Relaxed structures: amorphous Ga37In32Sn31 oxide

A learned potential made each cell by melting and quenching, and DFT then relaxed it at 0 K.

A cell of the glass, with its volume free (Ga14In12O63Sn12), relaxed in r2SCAN+rVV10:
101
Lattice="10.7452 0 0 0 10.7452 0 0 0 10.7452" pbc="T T T"
O 0.302 5.031 0.018
O 1.626 7.464 0.25
In 7.349 6.152 0.394
O 7.109 8.31 0.463
O 9.286 2.097 0.814
O 6.568 2.302 0.895
Ga 2.522 8.943 0.966
Sn 10.647 6.867 1.091
O 4.155 7.977 1.056
O 3.274 4.719 1.208
Sn 4.949 3.414 1.331
Sn 9.792 3.901 1.305
O 10.033 8.746 1.334
In 6.653 0.282 1.48
O 3.71 1.708 1.701
O 6.165 5.034 1.669
O 0.435 0.763 1.855
O 9.104 5.713 1.909
O 0.857 3.903 2.382
O 2.756 9.381 2.737
O 8.08 9.856 2.677
Sn 10.049 10.19 2.723
O 5.219 10.204 2.756
Sn 2.426 5.238 2.933
O 0.973 6.694 2.917
Ga 4.557 8.382 2.876
O 6.277 7.406 2.968
Ga 3.323 0.421 3.052
O 9.131 3.37 3.34
O 4.746 3.882 3.37
Ga 5.643 5.652 3.409
In 0.425 2.266 3.574
O 3.896 6.543 3.622
O 6.766 1.187 3.711
Ga 7.611 8.392 3.711
O 9.089 7.372 4.007
O 1.871 0.972 4.124
In 8.808 5.283 4.074
O 0.337 9.384 4.223
O 9.714 0.811 4.273
O 4.21 1.122 4.652
O 2.579 4.269 4.696
O 4.738 8.875 4.727
In 8.055 2.146 4.848
Sn 0.191 7.5 4.842
Sn 5.807 10.587 4.836
Ga 4.343 3.005 4.941
O 6.879 5.38 4.852
O 10.414 5.6 5.342
O 7.277 9.138 5.411
O 0.485 2.87 5.657
In 3.583 7.685 5.8
Ga 10.155 10.45 5.768
O 6.019 2.965 5.879
O 1.819 6.715 5.894
In 2.429 0.892 6.133
Sn 1.246 4.675 6.162
O 8.611 3.494 6.356
O 10.21 8.685 6.395
O 8.716 0.74 6.624
O 3.422 2.78 6.649
Ga 7.017 4.538 6.612
O 2.966 9.619 6.604
O 5.68 0.379 6.817
O 5.098 6.796 6.91
O 0.552 0.6 7.006
In 7.03 7.773 7.088
Sn 10.084 2.313 7.26
O 8.021 5.95 7.474
Sn 5.133 2.323 7.757
O 0.374 4.173 7.937
Ga 4.246 9.9 7.883
O 5.698 4.289 7.991
Ga 10.26 8.646 8.213
In 7.489 0.025 8.265
O 0.466 7.069 8.402
O 8.382 8.799 8.386
O 5.904 9.175 8.402
O 3.774 0.87 8.471
Ga 4.775 5.787 8.457
O 6.812 1.928 8.771
O 2.942 5.596 8.823
In 9.659 5.487 8.853
O 3.538 8.427 9.047
O 9.543 1.946 9.09
Ga 2.117 7.262 9.196
O 10.379 9.736 9.656
O 5.763 6.576 9.761
O 1.684 2.175 10.099
O 4.247 3.025 10.109
Ga 7.926 2.411 10.226
In 2.22 4.13 10.19
O 8.378 4.344 10.291
O 9.23 7.035 10.302
Sn 5.322 8.521 10.279
O 7.957 0.029 10.485
In 0.115 0.852 10.481
Sn 3.444 1.096 10.479
Ga 8.743 9.022 10.515
O 2.113 10.377 10.687
O 5.045 10.519 10.717
